Relaxed surfaces of CrB2 (R-3m)

Miller indices refer to the conventional cell with roughly a = 2.9 Å, c = 19.3 Å. A slab's termination, or an adsorbate's site, needn't be the most stable one. Unless it was free, the lattice is the bulk crystal's, which may come from another functional.

A (11-29) slab (40 B and 20 Cr atoms), relaxed in r2SCAN:
60
Lattice="5.0349 0 0 -0.8382 7.7116 0 0 0 25.9012" pbc="T T F"
Cr 4.212 7.123 7.329
B -0.017 5.238 7.463
B 3.368 5.237 7.463
B 1.66 0.661 7.997
Cr 4.199 3.204 8.019
B 3.374 1.027 8.146
B 0.08 1.24 8.323
Cr 1.674 6.384 8.316
B 0.84 4.373 8.59
B 2.509 4.37 8.588
Cr 1.688 2.42 9.191
B 3.376 7.558 9.24
B 2.507 0.379 9.614
Cr 4.205 5.586 9.569
B 0.015 3.646 9.937
B 3.343 3.659 9.943
Cr 4.183 1.643 10.331
B 0.83 6.767 10.386
Cr 1.669 4.788 10.731
B 4.205 7.309 10.758
B 0.838 2.815 11.146
B 2.522 2.814 11.145
Cr 1.681 0.81 11.563
B 3.349 5.979 11.581
Cr 4.195 3.967 11.945
B 1.68 6.498 11.934
B 0.003 1.981 12.348
B 3.358 1.987 12.352
B 0.841 5.164 12.767
Cr 3.358 7.701 12.766
Cr 1.679 3.148 13.136
B 4.196 5.684 13.135
B 2.517 1.15 13.55
B 0.836 1.156 13.554
B 3.356 4.351 13.968
Cr 0.841 6.882 13.957
Cr 4.193 2.327 14.339
B 1.687 4.869 14.321
B 0.002 0.322 14.756
B 3.353 0.324 14.757
B 0.831 3.54 15.144
Cr 3.368 6.06 15.171
B 4.207 4.082 15.516
Cr 1.691 1.494 15.571
B -0.014 7.203 15.965
B 1.693 7.19 15.959
B 3.368 2.759 16.288
Cr 0.832 5.263 16.334
Cr 4.187 0.717 16.711
B 1.661 3.29 16.662
B 2.528 6.479 17.314
B 4.197 6.476 17.312
B 0.76 1.897 17.579
Cr 3.363 4.465 17.586
B 2.501 2.11 17.756
B 4.214 2.476 17.905
Cr 0.838 7.644 17.883
B 0.019 5.61 18.439
B 1.669 5.611 18.439
Cr 0.824 3.725 18.573

A (0 1 -1 17) slab (40 B and 20 Cr atoms, net moment 0.6 μB), relaxed in r2SCAN:
60
Lattice="2.9021 0 0 -1.451 15.6221 0 0 0 24.3039" pbc="T T F"
Cr 1.451 3.566 7.329
B 1.451 0.359 7.514
Cr 1.451 11.325 7.671
B 1.451 15.148 7.685
B 1.451 6.012 7.888
B 1.451 7.73 7.868
B 0 6.951 7.973
B 1.451 13.529 8.214
Cr 0 1.523 8.323
B 0 12.737 8.554
Cr 0 8.979 8.86
B 0 3.632 8.984
B 1.451 4.719 9.076
B 0 11.196 9.32
Cr 0 14.787 9.314
B 1.451 10.432 9.726
Cr 1.451 6.798 9.911
B 1.451 1.34 9.971
B 0 2.356 10.201
Cr 1.451 12.542 10.334
B 1.451 8.931 10.497
Cr 0 4.508 10.84
B 0 8.139 10.816
B 1.451 14.646 10.987
B 1.451 0.044 11.206
Cr 0 10.274 11.397
B 0 6.611 11.502
B 1.451 5.84 11.829
Cr 1.451 2.182 11.863
B 0 12.373 12.041
B 1.451 13.386 12.263
Cr 1.451 7.956 12.441
B 1.451 4.297 12.475
B 0 3.526 12.802
Cr 1.451 15.486 12.907
B 1.451 10.093 13.098
B 0 11.113 13.317
B 0 1.998 13.488
Cr 0 5.629 13.464
B 1.451 1.206 13.807
Cr 0 13.217 13.97
B 0 7.781 14.103
B 1.451 8.797 14.333
Cr 1.451 3.339 14.393
B 0 15.327 14.578
Cr 1.451 10.972 14.99
B 1.451 14.563 14.984
B 1.451 5.418 15.228
B 0 6.505 15.319
Cr 0 1.158 15.444
B 1.451 13.022 15.75
Cr 0 8.615 15.981
B 0 12.231 16.09
B 0 3.186 16.331
B 1.451 2.407 16.436
B 1.451 4.125 16.416
B 0 10.612 16.619
Cr 0 14.435 16.633
B 1.451 9.778 16.79
Cr 1.451 6.571 16.975

A (1 1 -2 15) slab (48 B and 24 Cr atoms), relaxed in r2SCAN:
72
Lattice="5.0349 0 0 -0.8382 9.6518 0 0 0 25.2893" pbc="T T F"
Cr 1.664 3.25 7.207
B 0.851 5.389 7.329
B 2.503 5.361 7.33
Cr 1.732 7.287 7.565
B 0.815 9.276 7.696
B 2.523 9.621 7.879
B 0.048 0.091 7.969
B -0.008 4.197 8.134
B 3.359 4.169 8.131
Cr 4.201 2.093 8.274
Cr 4.173 6.148 8.441
B 3.405 8.229 8.548
Cr 1.685 1.041 9.218
B 0.822 3.112 9.235
B 2.523 3.096 9.225
B 1.682 8.625 9.151
Cr 1.693 5.094 9.406
B 0.828 7.148 9.545
B 4.198 7.575 9.967
Cr 4.205 0.015 10.137
B 0.006 2.044 10.26
B 3.35 2.045 10.263
Cr 4.185 4.049 10.33
B 3.355 6.071 10.483
B 1.68 6.483 10.967
Cr 0.841 8.537 11.124
B 0.843 0.941 11.216
B 2.524 0.937 11.216
Cr 1.676 2.958 11.308
B 0.833 4.986 11.437
B 4.195 5.405 11.91
Cr 3.353 7.459 12.064
B 2.522 9.489 12.167
B 4.201 9.487 12.162
Cr 4.195 1.857 12.282
B 3.358 3.91 12.403
B 1.678 4.322 12.886
Cr 0.842 6.374 13.008
B -0.002 8.396 13.128
B 1.677 8.394 13.123
Cr 1.683 0.773 13.226
B 0.842 2.827 13.38
B 4.203 3.245 13.853
Cr 3.361 5.274 13.982
B 2.513 7.295 14.073
B 4.194 7.291 14.074
Cr 3.357 9.347 14.166
B 3.356 1.749 14.323
B 1.682 2.161 14.807
Cr 0.852 4.183 14.96
B -0.004 6.187 15.03
B 1.687 6.187 15.027
Cr 0.832 8.217 15.153
B 0.839 0.657 15.323
B 4.208 1.084 15.744
Cr 3.344 3.138 15.883
B 2.514 5.136 16.065
B 4.215 5.12 16.055
Cr 3.352 7.191 16.072
B 2.517 9.259 16.139
B 1.632 0.002 16.742
Cr 0.864 2.084 16.849
Cr 0.836 6.139 17.016
B 0.01 4.035 17.156
B 1.678 4.063 17.159
B -0.046 8.141 17.32
B 1.676 8.263 17.411
B 3.384 8.608 17.594
Cr 3.305 0.945 17.724
B 4.185 2.843 17.961
B 2.534 2.871 17.96
Cr 3.373 4.982 18.083

A (21-37) slab (48 B and 24 Cr atoms, net moment 2 μB), relaxed in r2SCAN with the first 28 atoms held:
72
Lattice="7.6836 0 0 -3.8376 6.7413 0 0 0 25.0092" pbc="T T F"
B 6.037 2.812 10.687
B -0.546 6.537 10.731
Cr 0 1.334 10.867
Cr 1.1 5.094 10.898
B -2.192 6.632 11.034
B 2.747 3.617 11.078
B 6.038 0.109 11.629
B 1.1 3.125 11.584
Cr 2.746 1.647 11.765
Cr 3.846 5.407 11.796
B 4.392 0.204 11.932
B -2.191 3.93 11.976
B 1.1 0.422 12.527
B 3.845 3.438 12.482
Cr 5.492 1.96 12.662
Cr -1.092 5.72 12.694
B 7.137 0.517 12.829
B 0.554 4.243 12.874
B 3.845 0.735 13.425
B -1.093 3.751 13.38
Cr 0.554 2.273 13.56
Cr 1.654 6.034 13.592
B 2.199 0.83 13.727
B 3.3 4.556 13.772
B 6.591 1.048 14.323
B 1.653 4.064 14.278
Cr 3.3 2.586 14.458
Cr -3.284 6.347 14.49
B 3.751 5.36 7.157
Cr 4.442 0.222 7.321
B 2.168 5.402 7.348
Cr -2.165 3.958 7.447
B -0.634 2.518 7.692
B -1.073 5.715 7.941
B 5.541 1.923 7.997
B -2.702 5.957 8.042
Cr 0.505 4.214 8.246
Cr 7.085 0.43 8.285
B 2.143 2.75 8.619
B 0.587 2.172 8.788
B 1.647 5.909 8.903
Cr 3.289 4.486 9.105
Cr 2.171 0.749 9.187
B -0.018 6.064 9.201
B 4.94 3.014 9.279
B 3.334 2.494 9.782
B -3.266 6.216 9.782
Cr 4.943 1.029 9.981
Cr -1.649 4.794 10.006
B 2.756 6.32 10.127
B 0 3.302 10.185
B -1.628 4.857 14.646
B 4.921 1.127 14.684
B 4.399 4.353 15.116
B 1.685 1.353 15.249
Cr 6.028 2.856 15.279
Cr -0.555 6.646 15.336
B 0.019 1.49 15.54
B 1.057 5.168 15.706
B -0.553 4.625 16.112
Cr 6.138 0.209 16.234
Cr 1.174 3.159 16.257
B 4.38 1.413 16.417
B 2.759 1.739 16.514
B 3.92 5.465 16.536
B 2.38 4.836 16.732
B -2.114 5.014 16.851
Cr 3.984 3.413 17.007
Cr 1.127 0.483 17.135
B -0.487 2.003 17.119
B -1.352 3.55 17.287
B 5.585 2.04 17.365

A (21-37) slab (48 B and 24 Cr atoms, net moment 1.6 μB), relaxed in r2SCAN:
72
Lattice="7.6836 0 0 -3.8376 6.7413 0 0 0 24.5479" pbc="T T F"
B 1.557 6.035 7.146
Cr 2.216 0.795 7.375
B -0.029 6.06 7.357
Cr 3.243 4.606 7.481
B 4.808 3.162 7.767
B 3.302 2.529 7.994
B -3.268 6.3 7.977
B 2.789 6.624 8.036
B 1.633 2.843 8.24
Cr 4.876 1.057 8.312
Cr -1.695 4.84 8.263
B -0.001 3.355 8.52
B -1.586 2.824 8.812
B -0.543 6.523 8.938
Cr 1.098 5.088 9.113
Cr 0.031 1.376 9.174
B -2.211 6.643 9.256
B 2.762 3.682 9.402
B 6.063 0.112 9.795
B 1.097 3.143 9.947
Cr 2.718 1.661 10.017
Cr 3.837 5.425 10.038
B 4.397 0.206 10.163
B -2.191 3.927 10.214
B 3.861 3.443 10.743
B 1.1 0.417 10.775
Cr 5.492 1.958 10.904
Cr -1.096 5.721 10.935
B 7.128 0.51 11.056
B 0.539 4.266 11.146
B -1.1 3.753 11.626
B 3.847 0.726 11.674
Cr 0.55 2.276 11.83
Cr 1.656 6.029 11.815
B 2.202 0.831 11.985
B 3.303 4.553 12.014
B 1.65 4.066 12.534
B 6.589 1.048 12.563
Cr 3.297 2.591 12.733
Cr -3.281 6.343 12.718
B 4.944 1.152 12.874
B -1.631 4.866 12.922
B 4.414 4.353 13.402
B 1.663 1.368 13.492
Cr -1.635 2.898 13.613
Cr -0.539 6.661 13.644
B 0.007 1.461 13.773
B 1.093 5.176 13.805
B -0.54 4.692 14.334
B 4.394 1.672 14.384
Cr 6.072 0.217 14.531
Cr 1.116 3.195 14.51
B 3.856 5.477 14.601
B 2.728 1.766 14.753
B 2.191 4.938 15.146
B -0.519 1.977 15.292
Cr 1.076 0.502 15.374
Cr 3.855 3.532 15.435
B 5.497 2.096 15.61
B -1.145 5.796 15.736
B -2.73 5.264 16.028
Cr 3.914 0.822 16.236
Cr -1.036 3.779 16.285
B 3.32 5.776 16.308
B 2.164 1.995 16.512
B 0.537 2.319 16.571
B 1.651 6.09 16.554
B 0.145 5.458 16.781
Cr 1.71 4.013 17.067
Cr 6.575 1.084 17.173
B 4.982 2.56 17.191
B 3.396 2.584 17.402

A (1 0 -1 13) slab (40 B and 20 Cr atoms, net moment 0.8 μB), relaxed in r2SCAN with the first 22 atoms held:
60
Lattice="2.9021 0 0 -1.451 12.6295 0 0 0 27.0341" pbc="T T F"
B 1.451 10.876 11.312
B 0 4.038 11.378
Cr 0 1.879 11.748
Cr 0 7.651 11.845
B 0 5.492 12.215
B 0 11.284 12.281
B 1.451 0.42 12.581
B 1.451 6.212 12.647
Cr 1.451 4.053 13.017
Cr 1.451 9.825 13.114
B 0 0.828 13.55
B 1.451 7.666 13.484
B 0 2.595 13.85
B 0 8.386 13.916
Cr 0 6.228 14.286
Cr 0 11.999 14.383
B 1.451 3.003 14.819
B 0 9.841 14.753
B 1.451 4.769 15.119
B 1.451 10.561 15.185
Cr 1.451 8.402 15.555
Cr 0 1.544 15.652
B 1.451 9.283 7.258
B 0 10.063 7.492
Cr 1.451 1.21 7.926
Cr 0 8.006 7.982
B 0 11.58 8.237
B 1.451 4.683 8.474
B 0 5.506 8.636
B 1.451 6.45 8.568
B 1.451 12.337 8.656
Cr 1.451 10.188 9.199
Cr 0 3.381 9.344
B 0 1.143 9.602
B 0 6.976 9.8
B 0 8.703 10.029
B 1.451 1.859 10.089
Cr 0 12.313 10.447
Cr 1.451 5.478 10.586
B 1.451 3.292 10.982
B 1.451 9.122 10.994
B 1.451 12.023 16.007
B 0 5.158 16.09
B 1.451 0.132 16.432
B 0 6.92 16.393
Cr 0 10.567 16.825
Cr 1.451 3.702 16.922
B 1.451 1.566 17.342
B 1.451 7.328 17.344
B 1.451 9.047 17.657
B 0 2.303 17.828
Cr 0 0.031 18.076
Cr 0 5.854 18.172
B 1.451 10.542 18.709
B 0 3.784 18.85
B 0 9.552 18.866
B 1.451 4.578 19.009
B 0 11.335 18.951
Cr 1.451 7.841 19.421
Cr 1.451 2.258 19.492

A (10-17) slab (48 B and 24 Cr atoms, net moment 1.2 μB), relaxed in r2SCAN:
72
Lattice="5.8042 0 0 -1.451 8.661 0 0 0 24.3355" pbc="T T F"
B 1.455 3.924 7.171
B 4.358 3.952 7.174
B -0.51 8.007 7.191
B 3.409 8 7.178
Cr 1.457 6.36 7.427
B 0.011 4.65 7.513
B 2.9 4.653 7.511
Cr 0.004 2.464 7.629
Cr 2.908 2.488 7.645
Cr 4.357 6.271 7.554
B 1.465 0.792 7.885
B 4.346 0.786 7.878
B 2.907 0.858 8.91
B 0.005 0.885 8.968
B 0.01 5.667 9
B 2.904 5.664 9
Cr 1.46 4.098 9.411
Cr 4.358 4.1 9.402
Cr -0.013 7.872 9.354
Cr 2.93 7.876 9.353
B 1.457 6.264 9.647
B 4.36 6.229 9.675
B 2.913 2.449 9.759
B 0.004 2.476 9.778
B 1.46 2.56 10.81
B 4.357 2.557 10.81
B 1.457 7.397 10.898
B 4.361 7.378 10.917
Cr 0.009 0.92 11.185
Cr 2.907 0.915 11.197
Cr 0.013 5.784 11.253
Cr 2.902 5.782 11.254
B 0.009 7.964 11.522
B 2.907 7.962 11.525
B 1.459 4.149 11.621
B 4.36 4.147 11.619
B 0.006 4.252 12.665
B 2.909 4.254 12.667
B 1.456 0.437 12.764
B 4.362 0.439 12.761
Cr 1.452 2.617 13.033
Cr 4.366 2.619 13.032
Cr 1.456 7.481 13.101
Cr 4.362 7.486 13.089
B 0.008 1.004 13.388
B 2.908 1.023 13.369
B 0.004 5.841 13.476
B 2.912 5.844 13.476
B 1.461 5.925 14.508
B 4.356 5.952 14.527
B 0.008 2.137 14.639
B 2.909 2.172 14.611
Cr 1.478 0.529 14.932
Cr 4.339 0.525 14.933
Cr 0.005 4.303 14.875
Cr 2.911 4.301 14.884
B 1.455 2.734 15.286
B 4.365 2.737 15.286
B 1.459 7.516 15.318
B 4.362 7.543 15.376
B 0 7.609 16.401
B 2.923 7.615 16.408
Cr 4.361 5.913 16.64
Cr 2.912 2.129 16.732
Cr 1.461 5.937 16.657
B 4.369 3.748 16.775
B 1.453 3.751 16.773
Cr 0.008 2.041 16.859
B 1.975 0.394 17.095
B 3.86 0.401 17.108
B 2.911 4.449 17.112
B 0.009 4.476 17.115
